Relaxed point defects in TaON (C2/m)

Each is one defect in a periodic cell, named by the atoms that it adds and removes. Nearby atoms may have rearranged, and its site needn't be the most stable one. Unless it was free, the lattice is the bulk crystal's, which may come from another functional.

One interstitial Cl atom (ClN24O24Ta24, atomic moments summing to 0.8 μB), loosely relaxed in r2SCAN:
73
Lattice="4.4983 -5.7859 6.3982 4.4983 5.7859 6.3982 -8.564 -5.7859 6.416" pbc="T T T"
O 0.797 0.004 3.201
O 3.149 -3.851 5.041
Ta -2.937 -3.846 4.996
O 3.183 3.856 4.975
Ta 0.815 -3.851 5.122
O -3.331 -1.925 5.115
Ta 0.846 -0.007 5.113
O 3.152 -0.018 5.111
N 1.417 -1.933 5.419
N 1.42 1.94 5.431
N -5.065 -3.841 5.468
N -1.059 -3.829 5.532
N -1.023 -0.018 5.498
N 3.521 -5.779 7.238
N 3.514 -1.951 7.236
N 3.528 1.954 7.228
N -5.488 -5.778 7.315
N -3.011 -4.167 7.275
N 1.032 -3.852 7.334
N 1.063 0.02 7.321
Ta 1.643 -5.781 7.633
Ta 1.641 -1.913 7.63
Ta 1.648 1.948 7.589
Ta -7.642 -5.777 7.706
O -0.66 -5.774 7.695
Ta -4.928 -3.818 7.714
O -0.604 -1.898 7.689
Ta -1.095 0.053 7.705
Ta -1.077 -3.804 7.76
Cl -3.149 -2.281 8.935
O -4.895 -7.7 9.54
O 1.691 -5.794 9.541
O 1.693 -1.9 9.537
O 1.712 1.951 9.518
O -1.182 -7.713 9.624
O -5.2 -4.082 9.573
O -0.982 -3.986 9.646
O 5.288 -1.933 9.599
O -1.167 0.038 9.618
O 5.265 1.939 9.604
O 1.169 -3.84 11.431
O 1.142 0.013 11.433
Ta -4.976 -7.716 11.464
Ta -1.197 -7.707 11.542
Ta 1.579 -5.764 11.462
Ta -4.987 -3.864 11.468
Ta 1.565 -1.923 11.451
Ta 5.329 -1.918 11.507
Ta -1.188 0.014 11.541
Ta -1.182 -3.864 11.551
N -0.596 -1.924 11.824
N 5.926 0.007 11.818
N -3.074 -7.706 11.872
N -0.577 -5.793 11.856
N -3.069 -3.884 11.851
N 3.462 -1.921 11.896
N -3.069 0.009 11.876
N 1.51 -5.611 13.635
N -1.033 -7.695 13.721
N -0.995 -3.853 13.718
N 1.488 -1.901 13.668
N 5.552 -1.912 13.715
Ta -0.356 -5.766 14.04
Ta -0.389 -1.905 14.031
O -2.717 -9.634 14.083
Ta -3.156 -7.699 14.101
O -2.743 -5.775 14.119
Ta -3.142 -3.853 14.111
O 3.847 -3.83 14.111
O -2.721 -1.922 14.106
Ta 3.392 -1.886 14.105
O -0.43 -5.697 15.942
Ta -0.48 -5.776 17.86

One interstitial Cl atom (ClN24O24Ta24, charge +2, atomic moments summing to 0.7 μB), loosely relaxed in r2SCAN:
73
Lattice="4.4983 -5.7859 6.3982 4.4983 5.7859 6.3982 -8.564 -5.7859 6.416" pbc="T T T"
Ta 0.885 -0.052 1.291
O 0.766 -0.001 3.197
Ta -2.929 -3.847 4.9
O 3.163 3.85 4.972
Ta 0.788 -3.865 5.092
O 3.065 -3.865 5.054
O -3.329 -1.938 5.114
Ta 0.821 -0.033 5.099
O 3.12 -0.032 5.087
Ta 3.564 1.91 5.069
N 1.371 -1.958 5.434
N 1.4 1.929 5.427
N -1.043 -0.02 5.518
N -4.969 -3.855 5.554
N -1.127 -3.885 5.66
N 3.507 -5.835 7.235
N 3.487 -1.919 7.232
N 3.502 1.934 7.221
N -5.511 -5.799 7.338
N 1.045 0.005 7.317
N 1.058 -3.879 7.372
Ta 1.618 1.928 7.529
Ta 1.656 -5.85 7.642
O -0.766 -5.822 7.744
Ta -5.167 -3.866 7.703
Ta 1.623 -1.888 7.658
Ta 5.368 -1.884 7.692
Ta -1.105 -0.005 7.71
Ta 5.38 1.927 7.687
Ta -0.879 -3.911 7.765
O -0.615 -1.917 7.755
N -3.057 -3.399 7.885
Cl -3.118 -2.178 8.995
O 1.751 1.93 9.488
O -4.923 -7.725 9.553
O 1.662 -5.807 9.55
O -5.077 -4.06 9.574
O 1.679 -1.891 9.56
O 5.247 -1.944 9.6
O -1.143 0.082 9.641
O 5.153 1.925 9.616
O -1.17 -7.795 9.654
O -1.061 -3.954 9.665
Ta -4.992 -7.728 11.472
Ta 1.564 -5.778 11.467
O 1.137 -3.853 11.455
Ta 1.556 -1.931 11.471
Ta 5.301 -1.921 11.5
Ta -1.177 -0.004 11.542
O 1.158 0.022 11.528
Ta -1.195 -7.712 11.562
Ta -1.193 -3.865 11.556
N -0.615 -1.921 11.835
N 5.898 0 11.842
N -3.086 -7.75 11.883
N -0.605 -5.805 11.856
N -3.085 -3.868 11.871
N 3.445 -1.938 11.923
N -3.073 0.021 11.885
N -1.078 -7.696 13.746
N 1.478 -5.697 13.677
N -1.02 -3.86 13.73
N 1.465 -1.958 13.691
N 5.523 -1.932 13.729
Ta -0.403 -5.76 14.039
O -2.739 -9.65 14.121
O -2.765 -5.768 14.139
O 3.833 -3.872 14.105
Ta 3.359 -1.977 14.134
O -2.746 -1.945 14.132
Ta -0.405 -1.942 14.056
O -0.424 -5.713 15.948
Ta -0.491 -5.784 17.853

One interstitial H atom (HN24O24Ta24, charge -1), loosely relaxed in r2SCAN:
73
Lattice="4.4983 -5.7859 6.3982 4.4983 5.7859 6.3982 -8.564 -5.7859 6.416" pbc="T T T"
O 0.816 0.003 3.24
O 3.177 3.848 5.024
Ta -2.935 -3.862 5.104
Ta 0.841 -3.866 5.14
O 3.154 -3.868 5.069
O -3.347 -1.924 5.075
O 3.141 -0.028 5.147
Ta 3.567 1.908 5.084
Ta 0.824 -0.007 5.155
N 1.401 -1.938 5.446
N -5.09 -3.816 5.511
N -1.026 -3.848 5.493
N -1.044 0.001 5.521
N 1.414 1.927 5.457
N -2.969 -4.039 7.203
N 3.545 -5.782 7.276
N 1.043 -3.872 7.345
N 3.489 -1.967 7.267
N 3.508 1.943 7.287
N -5.473 -5.779 7.355
N 1.027 -0.01 7.36
Ta 1.665 -5.795 7.647
Ta 1.623 -1.944 7.648
Ta -7.583 -5.75 7.746
Ta -1.118 -3.888 7.725
O -0.716 -1.94 7.75
Ta 5.389 -1.91 7.706
Ta 1.633 1.926 7.665
Ta 5.415 1.942 7.712
O -0.65 -5.805 7.753
Ta -4.804 -3.646 7.762
Ta -1.117 -0.007 7.762
H -3.825 -2.387 8.573
O -4.91 -7.714 9.565
O -1.234 -7.722 9.631
O 1.69 -5.783 9.56
O -5.054 -4.058 9.621
O -1.233 -3.873 9.638
O 1.675 -1.947 9.555
O 5.283 -1.924 9.631
O 1.661 1.92 9.561
O 5.324 1.935 9.628
O -1.218 0.034 9.66
O 1.127 -3.851 11.445
O 1.112 -0.007 11.401
Ta -4.994 -7.724 11.48
Ta -1.221 -7.705 11.541
Ta 1.56 -5.783 11.477
Ta 1.546 -1.925 11.471
Ta 5.33 -1.934 11.538
Ta -1.203 -3.862 11.556
Ta -1.173 0.033 11.608
N -0.596 -5.782 11.841
N -3.102 -7.716 11.888
N -3.085 -3.863 11.906
N -0.605 -1.927 11.852
N 3.453 -1.92 11.914
N -3.06 0.026 11.918
N 5.934 -0.014 11.853
N -1.094 -7.635 13.699
N 1.492 -5.728 13.674
N -0.998 -3.865 13.745
N 1.482 -1.916 13.68
N 5.551 -1.933 13.746
Ta -0.402 -1.899 14.046
Ta -0.373 -5.782 14.085
O 3.819 -3.854 14.135
O -2.73 -1.917 14.14
Ta 3.382 -1.934 14.111
O -2.691 -9.609 14.158
O -2.792 -5.772 14.153
O -0.412 -5.732 15.981
Ta -0.464 -5.794 17.912

One interstitial H atom (HN48O48Ta48, charge +1), relaxed in r2SCAN:
145
Lattice="13.0623 0 -0.0177 2.0328 11.5718 -6.4071 -2.0328 11.5718 6.4071" pbc="T T T"
N 5.11 11.57 -5.46
N 14.103 11.566 -5.543
Ta 5.705 9.634 -5.158
Ta 12.227 11.566 -5.181
Ta 5.704 13.503 -5.153
O 3.367 9.64 -5.06
Ta 9.48 9.636 -5.089
Ta 2.943 11.568 -5.087
O 9.896 11.566 -5.072
Ta 9.479 13.497 -5.088
O 3.366 13.495 -5.048
O 12.256 7.705 -3.263
O 12.236 11.551 -3.266
O 12.253 15.433 -3.26
O 9.366 5.777 -3.176
O 2.845 7.702 -3.17
O 5.721 9.642 -3.246
O 9.38 9.639 -3.171
O 2.833 11.554 -3.163
O 5.733 13.493 -3.242
O 9.365 13.494 -3.173
O 2.841 15.428 -3.162
O 9.369 17.356 -3.175
O 5.193 3.852 -1.355
O 11.725 5.767 -1.367
Ta 12.155 7.676 -1.352
O 11.794 9.629 -1.357
Ta 12.037 11.543 -1.369
O 5.17 11.569 -1.355
O 11.709 13.501 -1.374
O 5.199 15.431 -1.352
O 11.738 17.355 -1.363
O 5.192 19.287 -1.355
Ta 12.147 3.838 -1.344
Ta 5.615 5.775 -1.337
Ta 9.388 5.774 -1.267
Ta 2.865 7.697 -1.262
O 5.19 7.71 -1.35
Ta 5.614 9.624 -1.336
Ta 9.375 9.613 -1.263
Ta 2.954 11.575 -1.274
Ta 5.628 13.514 -1.331
Ta 9.395 13.514 -1.266
Ta 2.871 15.43 -1.255
Ta 12.142 15.43 -1.347
Ta 5.618 17.364 -1.335
Ta 9.389 17.359 -1.266
Ta 2.861 19.288 -1.259
Ta 12.148 19.284 -1.349
Ta 2.857 3.852 -1.249
N 9.983 3.849 -0.959
N 9.992 7.709 -0.968
N 3.436 9.646 -0.959
N 9.996 11.559 -0.975
H 0.977 12.93 -0.969
N 3.476 13.5 -0.95
N 9.985 15.429 -0.96
N 3.446 17.357 -0.955
N 9.987 19.282 -0.962
N 3.452 1.926 -0.941
N 7.516 1.922 -0.884
N 0.985 3.845 -0.872
N 3.452 5.779 -0.947
N 7.517 5.778 -0.89
N 0.993 7.679 -0.887
N 7.512 9.627 -0.898
N 0.991 11.893 -0.922
N 7.525 13.505 -0.886
N 0.991 15.334 -0.886
N 7.518 17.356 -0.889
N 0.989 19.288 -0.884
N 3.454 21.215 -0.94
N 7.515 21.209 -0.889
N 12.08 11.535 0.832
N 5.542 1.929 0.873
N 9.605 1.924 0.932
N 3.075 3.857 0.946
N 12.072 3.851 0.862
N 5.541 5.784 0.869
N 9.605 5.784 0.926
N 3.073 7.718 0.939
N 12.073 7.7 0.855
N 9.601 9.639 0.924
N 5.535 9.654 0.864
N 3.051 11.572 0.939
N 5.547 13.488 0.875
N 9.616 13.489 0.929
N 3.078 15.423 0.941
N 12.075 15.44 0.857
N 5.542 17.356 0.867
N 9.606 17.351 0.93
N 3.077 19.283 0.938
N 12.075 19.286 0.856
N 5.543 21.211 0.872
N 9.603 21.207 0.926
Ta 10.198 3.854 1.237
Ta 3.669 5.786 1.25
Ta 10.2 7.707 1.237
Ta 10.203 15.425 1.242
Ta 3.671 17.356 1.247
Ta 10.201 19.279 1.233
Ta 0.912 3.852 1.33
O 7.864 3.854 1.338
Ta 7.445 5.782 1.319
Ta 0.913 7.707 1.321
O 7.864 7.714 1.333
Ta 3.663 9.642 1.251
Ta 7.443 9.639 1.323
O 1.311 9.661 1.262
O 7.88 11.565 1.331
Ta 10.208 11.562 1.255
Ta 3.673 13.499 1.262
Ta 7.452 13.494 1.325
Ta 0.915 15.43 1.339
O 7.872 15.421 1.337
O 1.333 17.352 1.326
Ta 7.447 17.351 1.319
Ta 0.915 19.285 1.322
O 7.865 19.279 1.337
O 1.329 5.785 1.352
Ta 0.91 11.575 1.388
O 1.337 13.501 1.382
O 10.225 7.713 3.144
O 10.231 15.416 3.15
O 3.692 5.787 3.158
O 0.817 7.756 3.232
O 3.67 9.647 3.155
O 7.328 9.642 3.23
O 10.257 11.564 3.153
O 3.701 13.493 3.164
O 7.337 13.489 3.234
O 0.797 15.433 3.247
O 3.687 17.357 3.156
O 0.776 11.564 3.263
O 9.689 9.639 5.038
O 9.689 13.488 5.042
Ta 3.579 9.643 5.075
Ta 7.354 9.635 5.143
O 3.156 11.57 5.056
Ta 10.109 11.562 5.07
Ta 3.581 13.497 5.08
Ta 7.355 13.495 5.145
Ta 0.827 11.57 5.192
N -1.05 11.568 5.543
N 7.952 11.564 5.451

One interstitial Ag atom (AgN24O24Ta24, charge +1), loosely relaxed in r2SCAN:
73
Lattice="4.4983 -5.7859 6.3982 4.4983 5.7859 6.3982 -8.564 -5.7859 6.416" pbc="T T T"
Ta 0.912 -0.007 1.328
O 0.789 -0.001 3.237
O 3.158 -3.863 5.026
O 3.16 0.001 5.025
Ta -2.942 -3.857 5.068
Ta 0.833 -3.86 5.142
O -3.372 -1.931 5.061
Ta 0.832 -0.002 5.142
O 3.157 3.855 5.061
N 1.429 -1.931 5.448
N -5.099 -3.862 5.453
N -1.045 -3.871 5.533
N -1.045 0.011 5.531
N 1.428 1.926 5.452
N 3.514 -5.784 7.27
N 1.045 -3.864 7.349
N -3.021 -3.82 7.308
N 3.512 -1.932 7.27
N 1.044 0.002 7.347
N 3.514 1.922 7.27
N -5.496 -5.793 7.359
Ta 1.643 -5.793 7.65
Ta -4.917 -3.869 7.637
Ta -1.094 -3.875 7.703
O -0.667 -1.931 7.72
Ta 1.638 -1.932 7.652
Ta 5.405 -1.931 7.722
Ta -1.094 0.013 7.703
Ta 1.642 1.931 7.65
Ta 5.41 1.93 7.725
O -0.695 -5.787 7.777
Ag -3.085 -1.932 9.209
O -4.863 -7.717 9.569
O -1.234 -7.719 9.643
O 1.675 -5.791 9.563
O -4.809 -3.797 9.569
O -1.29 -3.782 9.64
O 1.663 -1.929 9.563
O 5.299 -1.931 9.634
O -1.289 -0.077 9.639
O 1.676 1.927 9.563
O 5.288 1.922 9.635
Ta -4.976 -7.717 11.481
Ta -1.208 -7.717 11.545
Ta 1.555 -5.791 11.465
Ta -4.985 -3.866 11.502
O 1.124 -3.863 11.465
Ta 1.559 -1.931 11.474
Ta 5.328 -1.931 11.542
O 1.124 0.001 11.466
Ta -1.197 -3.857 11.562
Ta -1.197 -0.005 11.561
N -0.602 -5.787 11.85
N -3.078 -7.717 11.927
N -3.076 -3.845 11.927
N -0.602 -1.931 11.859
N 3.454 -1.931 11.926
N -3.076 -0.016 11.927
N 5.926 -0.002 11.851
N 1.477 -5.831 13.706
N 1.481 -1.931 13.685
N 5.537 -1.931 13.749
N -0.998 -7.717 13.753
N -0.997 -3.856 13.756
Ta -0.418 -5.78 14.037
Ta -0.389 -1.931 14.064
Ta 3.377 -1.931 14.127
O -2.715 -9.648 14.157
O -2.716 -5.787 14.155
O 3.804 -3.861 14.173
O -2.727 -1.932 14.16
O -0.311 -5.849 15.967
Ta -0.485 -5.782 17.901

One interstitial Ag atom (AgN24O24Ta24, charge +3), loosely relaxed in r2SCAN:
73
Lattice="4.4983 -5.7859 6.3982 4.4983 5.7859 6.3982 -8.564 -5.7859 6.416" pbc="T T T"
Ta 0.896 -0.022 1.3
O 0.789 0.037 3.22
Ta -2.94 -3.891 4.998
O 3.156 3.857 5.04
Ta 0.83 -3.846 5.106
O 3.164 -3.842 5.059
O -3.349 -1.928 5.076
Ta 0.831 -0.012 5.107
O 3.164 -0.016 5.06
N -5.077 -3.869 5.449
N -1.049 -3.848 5.545
N 1.476 -1.929 5.453
N -1.048 -0.009 5.545
N 1.424 1.91 5.458
N -5.523 -5.842 7.335
N 3.514 -5.756 7.263
N 3.547 -1.929 7.302
N 3.514 1.898 7.263
N -3.041 -3.985 7.355
N 1.019 -3.822 7.37
N 1.019 -0.037 7.371
Ta 1.652 -5.794 7.607
Ta 1.693 -1.929 7.639
Ta 1.652 1.936 7.606
O -0.675 -5.82 7.745
Ta -4.997 -3.982 7.686
Ta -1.026 -3.953 7.72
Ag -3.101 -1.929 7.672
O -1.02 -1.929 7.742
Ta 5.374 -1.929 7.732
Ta -1.025 0.095 7.72
Ta 5.394 1.95 7.698
O 1.677 -5.769 9.532
O 1.617 -1.929 9.537
O 1.676 1.913 9.532
O -4.786 -7.713 9.559
O -1.219 -7.717 9.619
O -4.88 -3.902 9.571
O -1.206 -3.858 9.623
O 5.338 -1.929 9.631
O -1.208 0 9.623
O 5.287 1.89 9.618
Ta -4.921 -7.715 11.447
Ta 1.559 -5.752 11.397
Ta -1.154 -7.714 11.488
Ta -4.971 -3.866 11.481
Ta -1.201 -3.851 11.518
O 1.145 -3.853 11.469
Ta 1.564 -1.929 11.457
Ta 5.349 -1.929 11.537
Ta -1.202 -0.007 11.518
O 1.146 -0.004 11.469
N -0.579 -5.774 11.847
N -0.585 -1.929 11.835
N -3.074 -3.85 11.924
N 3.47 -1.929 11.912
N -3.074 -0.006 11.924
N 5.922 0.018 11.856
N -3.009 -7.714 11.992
N -1.024 -3.802 13.734
N 1.492 -1.93 13.665
N 5.576 -1.929 13.737
N -0.715 -7.715 13.79
N 1.457 -5.659 13.753
Ta -0.37 -1.929 14.043
O -2.652 -9.622 14.128
O -2.652 -5.808 14.128
Ta -0.498 -5.662 14.085
O 3.824 -3.824 14.143
Ta 3.378 -1.929 14.082
O -2.784 -1.929 14.184
O -0.382 -5.741 15.969
Ta -0.473 -5.778 17.88

One interstitial Ag atom (AgN24O24Ta24, charge +2, atomic moments summing to 0.8 μB), loosely relaxed in r2SCAN:
73
Lattice="4.4983 -5.7859 6.3982 4.4983 5.7859 6.3982 -8.564 -5.7859 6.416" pbc="T T T"
Ta 0.896 -0.018 1.305
O 0.786 0.022 3.221
Ta -2.938 -3.883 5.024
O 3.162 -3.849 5.045
O 3.162 -0.009 5.045
O 3.157 3.857 5.031
Ta 0.836 -3.851 5.117
O -3.359 -1.929 5.117
Ta 0.836 -0.006 5.117
N -5.084 -3.868 5.449
N 1.46 -1.929 5.448
N 1.426 1.919 5.446
N -1.045 -3.841 5.54
N -1.045 -0.016 5.539
N -5.521 -5.834 7.333
N 3.515 -5.776 7.254
N 3.536 -1.929 7.286
N 3.516 1.917 7.254
N -3.031 -4.011 7.354
N 1.044 -3.848 7.351
N 1.044 -0.01 7.351
Ta 1.654 -5.797 7.618
Ta 1.67 -1.929 7.639
Ta 1.654 1.939 7.618
O -0.654 -5.814 7.748
Ta -4.982 -3.958 7.655
Ta -1.04 -3.932 7.711
Ta 5.398 -1.929 7.721
Ta -1.039 0.074 7.711
Ta 5.394 1.946 7.703
O -0.787 -1.929 7.754
Ag -3.067 -1.929 7.864
O 1.683 -5.794 9.547
O 1.66 -1.929 9.544
O 1.684 1.937 9.547
O -4.824 -7.714 9.557
O -1.21 -7.716 9.628
O -4.891 -3.879 9.555
O -1.211 -3.852 9.622
O 5.319 -1.929 9.624
O -1.211 -0.007 9.621
O 5.285 1.906 9.62
Ta 1.561 -5.76 11.422
Ta -4.943 -7.715 11.455
Ta -1.173 -7.715 11.515
Ta -4.976 -3.862 11.468
O 1.144 -3.855 11.456
Ta -1.205 -3.848 11.521
Ta 1.568 -1.929 11.456
Ta 5.341 -1.929 11.532
Ta -1.205 -0.009 11.521
O 1.145 -0.002 11.456
N -0.586 -5.776 11.847
N -0.588 -1.929 11.834
N 5.924 0.009 11.845
N -3.077 -3.845 11.908
N 3.467 -1.929 11.916
N -3.077 -0.01 11.908
N -3.038 -7.714 11.952
N -1.023 -3.81 13.731
N 1.493 -1.929 13.671
N 5.566 -1.929 13.731
N -0.885 -7.715 13.777
N 1.467 -5.632 13.752
Ta -0.373 -1.929 14.042
O -2.688 -9.641 14.125
O -2.689 -5.788 14.125
Ta -0.483 -5.685 14.053
O 3.845 -3.83 14.147
Ta 3.383 -1.929 14.1
O -2.767 -1.929 14.167
O -0.393 -5.764 15.953
Ta -0.477 -5.781 17.866

One interstitial Zn atom (N48O48Ta48Zn, charge +2), loosely relaxed in r2SCAN:
145
Lattice="13.0623 0 -0.0177 2.0328 11.5718 -6.4071 -2.0328 11.5718 6.4071" pbc="T T T"
N 5.107 11.545 -5.46
N 14.101 11.565 -5.541
Ta 5.709 9.622 -5.155
Ta 12.23 11.563 -5.16
Ta 5.72 13.418 -5.222
Ta 9.481 9.64 -5.079
Ta 2.932 11.569 -5.074
O 9.904 11.566 -5.058
O 3.346 13.506 -5.082
Ta 9.491 13.487 -5.075
O 3.362 9.639 -5.05
O 12.263 7.709 -3.252
O 12.26 11.574 -3.253
Zn 5.054 15.43 -3.34
O 12.248 15.429 -3.251
O 9.366 5.782 -3.163
O 2.834 7.702 -3.164
O 5.73 9.637 -3.247
O 9.365 9.643 -3.168
O 2.843 11.588 -3.161
O 5.696 13.55 -3.235
O 9.362 13.509 -3.166
O 3.028 15.429 -3.159
O 5.696 17.309 -3.235
O 9.362 17.35 -3.166
Ta 12.114 3.857 -1.361
O 11.72 5.785 -1.354
O 5.188 7.702 -1.365
O 11.726 9.642 -1.362
O 5.212 11.554 -1.364
O 11.721 13.498 -1.356
O 11.72 17.359 -1.355
O 5.212 19.303 -1.364
O 5.177 3.857 -1.322
Ta 5.631 5.78 -1.334
Ta 9.395 5.792 -1.252
Ta 2.848 7.737 -1.269
Ta 12.143 7.718 -1.343
Ta 5.627 9.608 -1.335
Ta 9.395 9.641 -1.261
Ta 2.854 11.576 -1.256
Ta 12.147 11.566 -1.343
Ta 9.42 13.489 -1.258
O 5.277 15.429 -1.322
Ta 12.127 15.429 -1.341
Ta 9.42 17.368 -1.258
Ta 2.854 19.282 -1.257
Ta 12.147 19.292 -1.342
Ta 2.869 3.857 -1.248
Ta 5.648 13.421 -1.218
Ta 2.834 15.429 -1.196
Ta 5.649 17.437 -1.217
N 9.992 3.857 -0.953
N 9.986 7.713 -0.951
N 3.446 1.927 -0.925
N 7.52 1.935 -0.885
N 0.981 3.856 -0.856
N 3.446 5.788 -0.925
N 7.519 5.777 -0.885
N 0.986 7.726 -0.872
N 3.451 9.649 -0.95
N 7.522 9.631 -0.882
N 0.988 11.577 -0.871
N 9.993 11.567 -0.95
N 3.458 13.504 -0.932
N 7.546 13.466 -0.869
N 0.976 15.428 -0.883
N 9.996 15.429 -0.945
N 3.458 17.353 -0.931
N 7.546 17.39 -0.869
N 0.988 19.28 -0.871
N 9.993 19.291 -0.95
N 3.451 21.209 -0.95
N 7.522 21.225 -0.882
N 5.554 1.867 0.872
N 9.593 1.924 0.938
N 12.028 3.858 0.882
N 5.554 5.848 0.872
N 9.592 5.79 0.938
N 3.074 7.741 0.947
N 12.068 7.723 0.866
N 9.608 9.645 0.939
N 5.545 9.653 0.865
N 3.079 11.58 0.947
N 12.077 11.571 0.865
N 5.553 13.487 0.879
N 9.611 13.5 0.946
N 3.072 15.429 0.937
N 12.08 15.43 0.871
N 5.553 17.372 0.88
N 9.611 17.358 0.946
N 3.079 19.278 0.947
N 12.077 19.288 0.865
N 5.545 21.207 0.866
N 9.608 21.213 0.938
N 3.113 3.858 0.999
Ta 0.837 3.857 1.236
Ta 3.687 5.869 1.185
Ta 10.196 7.724 1.247
Ta 10.207 11.565 1.248
Ta 10.205 15.429 1.24
Ta 10.207 19.293 1.249
O 7.858 3.857 1.338
Ta 10.146 3.857 1.252
O 1.313 5.781 1.325
Ta 7.458 5.799 1.332
Ta 0.899 7.717 1.332
O 7.871 7.72 1.349
Ta 7.448 9.646 1.328
Ta 3.676 9.665 1.252
Ta 0.911 11.57 1.327
Ta 3.66 13.494 1.259
Ta 7.48 13.496 1.346
Ta 0.905 15.429 1.347
O 7.879 15.429 1.344
Ta 3.66 17.364 1.259
Ta 7.48 17.362 1.347
Ta 0.91 19.288 1.327
O 1.329 9.647 1.358
O 7.877 11.571 1.354
O 1.344 13.507 1.362
O 1.344 17.351 1.361
O 7.877 19.288 1.354
O 0.811 7.699 3.246
O 10.226 7.711 3.154
O 3.697 9.649 3.16
O 7.332 9.644 3.239
O 0.8 11.585 3.244
O 10.232 11.576 3.155
O 3.697 13.52 3.163
O 7.333 13.505 3.244
O 10.242 15.429 3.155
O 3.696 17.336 3.163
O 0.801 15.43 3.27
O 9.693 9.644 5.045
O 3.155 11.583 5.043
Ta 7.362 9.645 5.146
Ta 3.594 9.677 5.072
Ta 0.816 11.549 5.139
Ta 10.11 11.568 5.064
Ta 3.598 13.505 5.073
O 9.688 13.501 5.052
Ta 7.362 13.494 5.155
N -1.047 11.559 5.535
N 7.954 11.573 5.456

One interstitial Zn atom (N48O48Ta48Zn), relaxed in r2SCAN:
145
Lattice="13.0623 0 -0.0177 2.0328 11.5718 -6.4071 -2.0328 11.5718 6.4071" pbc="T T T"
N 5.11 11.585 -5.466
N 14.113 11.574 -5.546
Ta 5.7 9.659 -5.153
Ta 12.244 11.567 -5.17
Ta 9.479 9.64 -5.088
O 3.368 9.65 -5.052
Ta 2.957 11.583 -5.07
O 9.927 11.56 -5.076
O 3.363 13.507 -5.066
Ta 5.725 13.52 -5.129
Ta 9.504 13.477 -5.116
Zn 7.412 15.43 -3.423
O 12.256 7.711 -3.26
O 12.265 11.575 -3.259
O 12.248 15.43 -3.265
O 9.373 5.786 -3.185
O 2.834 7.708 -3.158
O 9.373 9.644 -3.174
O 5.723 9.666 -3.242
O 2.832 11.573 -3.155
O 5.585 13.347 -3.222
O 9.404 13.467 -3.187
O 2.823 15.43 -3.165
O 9.406 17.394 -3.187
Ta 12.146 3.858 -1.353
O 11.728 5.787 -1.368
O 5.187 7.714 -1.374
O 11.729 9.644 -1.365
O 11.723 13.501 -1.362
O 5.2 15.43 -1.394
Ta 12.138 15.43 -1.351
O 11.722 17.359 -1.361
O 5.206 3.857 -1.324
Ta 5.616 5.789 -1.329
Ta 9.402 5.787 -1.273
Ta 12.151 7.717 -1.343
Ta 5.612 9.635 -1.328
Ta 9.392 9.643 -1.263
O 5.177 11.552 -1.288
Ta 12.148 11.572 -1.345
Ta 5.578 13.48 -1.31
Ta 9.389 13.492 -1.268
Ta 2.846 15.43 -1.257
Ta 5.578 17.38 -1.309
Ta 9.39 17.367 -1.269
O 5.177 19.308 -1.285
Ta 12.148 19.288 -1.344
Ta 2.86 3.858 -1.249
Ta 2.861 7.704 -1.243
Ta 2.856 11.56 -1.245
Ta 2.856 19.299 -1.245
N 9.985 3.858 -0.966
N 9.988 7.717 -0.959
N 9.987 11.571 -0.959
N 9.977 15.43 -0.973
N 9.987 19.289 -0.958
N 3.461 1.937 -0.927
N 7.529 1.932 -0.899
N 0.982 3.857 -0.891
N 3.461 5.778 -0.927
N 7.529 5.782 -0.898
N 0.988 7.71 -0.875
N 3.448 9.633 -0.939
N 7.52 9.641 -0.885
N 0.985 11.565 -0.87
N 3.435 13.5 -0.935
N 7.506 13.489 -0.913
N 0.978 15.429 -0.879
N 3.433 17.359 -0.935
N 7.505 17.369 -0.914
N 0.985 19.293 -0.87
N 3.447 21.226 -0.939
N 7.519 21.217 -0.885
N 5.563 1.833 0.855
N 9.615 1.929 0.923
N 3.049 3.857 0.939
N 12.067 3.859 0.853
N 9.616 5.787 0.923
N 5.564 5.884 0.854
N 3.078 7.702 0.941
N 12.081 7.715 0.862
N 5.543 9.622 0.882
N 9.616 9.648 0.932
N 12.074 11.573 0.864
N 5.534 13.501 0.873
N 9.599 13.502 0.917
N 3.066 15.43 0.943
N 12.067 15.431 0.859
N 5.534 17.36 0.873
N 9.598 17.358 0.917
N 12.074 19.288 0.865
N 5.542 21.24 0.882
N 9.616 21.212 0.932
N 3.073 11.566 0.954
N 3.073 19.293 0.955
Ta 10.203 3.858 1.23
Ta 10.212 7.721 1.238
Ta 10.204 11.573 1.237
Ta 10.194 15.43 1.228
Ta 10.203 19.287 1.237
Ta 0.911 3.858 1.322
O 7.836 3.858 1.33
O 1.331 5.78 1.34
Ta 3.692 5.765 1.281
Ta 7.471 5.812 1.29
Ta 0.925 7.704 1.337
O 7.893 7.728 1.331
Ta 3.667 9.628 1.254
Ta 7.447 9.649 1.319
Ta 0.917 11.565 1.339
O 7.865 11.576 1.331
O 1.329 13.5 1.349
Ta 3.655 13.499 1.254
Ta 7.443 13.502 1.31
Ta 0.909 15.43 1.331
O 7.86 15.43 1.319
O 1.329 17.36 1.348
Ta 3.655 17.36 1.254
Ta 7.443 17.359 1.31
Ta 0.916 19.294 1.339
O 7.865 19.285 1.33
O 1.335 9.637 1.355
O 10.232 7.712 3.148
O 10.224 11.576 3.147
O 10.212 15.43 3.136
O 3.546 5.944 3.186
O 3.69 9.62 3.165
O 7.34 9.646 3.233
O 0.8 11.58 3.249
O 3.68 13.502 3.162
O 7.34 13.502 3.222
O 0.803 15.43 3.246
O 3.68 17.355 3.162
O 0.799 7.715 3.252
O 9.696 9.643 5.043
O 3.154 11.572 5.033
O 9.695 13.5 5.038
Ta 7.359 9.645 5.144
Ta 3.579 9.652 5.08
Ta 10.118 11.571 5.063
Ta 3.584 13.497 5.078
Ta 7.369 13.501 5.134
Ta 0.827 11.583 5.164
N 7.955 11.571 5.448
N -1.045 11.576 5.532
